Relaxed structures from a DFT study of the reaction CO2* → CO* + O* on Si-terminated tetragonal MoSi2(112) precovered with 12.1 O per nm²

They can include metastable forms and reference structures, such as a clean host or a free molecule. Learned potentials proposed many of the starting structures, and made any amorphous part.

A slab (Mo24O15Si60), relaxed in rev-vdW-DF2 with the first 48 atoms held:
99
Lattice="12.8556 0 0 -3.222 9.6417 0 0 0 27.5" pbc="T T F"
Si 3.178 3.18 6
Si 9.606 3.18 6
Si -0.039 6.394 6
Si 6.389 6.394 6
Si 3.172 9.608 6
Si 9.6 9.608 6
Si 5.609 2.397 6.673
Si 12.036 2.397 6.673
Si 2.392 5.611 6.673
Si 8.82 5.611 6.673
Si -0.825 8.825 6.673
Si 5.603 8.825 6.673
Mo 1.581 1.583 7.321
Mo 8.009 1.583 7.321
Mo 4.793 4.797 7.321
Mo 11.22 4.797 7.321
Mo 1.576 8.011 7.321
Mo 8.004 8.011 7.321
Si 3.982 0.769 7.968
Si 10.41 0.769 7.968
Si 0.765 3.983 7.968
Si 7.193 3.983 7.968
Si 3.977 7.197 7.968
Si 10.404 7.197 7.968
Si 3.196 3.199 8.641
Si 9.624 3.199 8.641
Si -0.02 6.413 8.641
Si 6.407 6.413 8.641
Si 3.191 9.627 8.641
Si 9.619 9.627 8.641
Mo 5.597 2.385 9.289
Mo 12.024 2.385 9.289
Mo 2.38 5.599 9.289
Mo 8.808 5.599 9.289
Mo -0.836 8.813 9.289
Mo 5.591 8.813 9.289
Si 1.57 1.571 9.937
Si 7.997 1.571 9.937
Si 4.781 4.785 9.937
Si 11.209 4.785 9.937
Si 1.564 7.999 9.937
Si 7.992 7.999 9.937
Si 4 0.787 10.609
Si 10.428 0.787 10.609
Si 0.784 4.001 10.609
Si 7.212 4.001 10.609
Si 3.995 7.215 10.609
Si 10.423 7.215 10.609
Mo 3.199 3.198 11.185
Mo 9.614 3.186 11.201
Mo -0.013 6.407 11.172
Mo 6.394 6.411 11.199
Mo 3.182 9.619 11.226
Mo 9.607 9.639 11.238
Si 2.416 5.565 11.976
Si 8.789 5.614 12.005
Si -0.755 8.74 11.994
Si 5.569 8.803 11.95
Si 5.577 2.368 12.065
Si 11.975 2.397 12.069
Si 1.62 1.744 12.441
Si 8.095 1.639 12.537
Si -1.526 4.871 12.5
Si 4.863 4.904 12.525
Si 1.624 8.105 12.537
Si 8.126 8.037 12.578
Mo 0.822 4.022 13.136
Mo 7.19 4.011 13.106
Mo 10.456 7.175 13.109
Mo 10.407 0.695 13.224
Mo 3.946 0.805 13.213
Mo 3.926 7.256 13.213
Si -2.259 9.253 14.26
Si 2.212 5.835 14.535
Si 5.686 8.721 14.456
Si 10.146 2.673 14.638
Si 5.905 0.406 14.681
O 9.144 3.998 14.723
O 0.507 5.639 14.705
O -0.155 0.76 14.769
O 3.966 2.674 14.828
O 3.963 8.955 14.806
O 2.475 0.244 14.889
O 5.626 7.06 14.887
Si 0.087 2.447 15.003
Si 5.639 3.184 14.966
Si 6.582 5.617 15.008
Si 9.469 5.725 14.993
Si 2.451 3.413 15.074
Si -0.912 6.565 15.062
O 6.277 1.738 15.594
O 11.449 2.89 15.636
O 8.012 6.102 15.724
O 2.824 4.883 15.772
O 5.765 4.505 15.993
O 10.809 5.755 16.011
Si 0.384 9.196 16.003
O 1.389 2.57 16.062
O -0.112 7.637 16.083
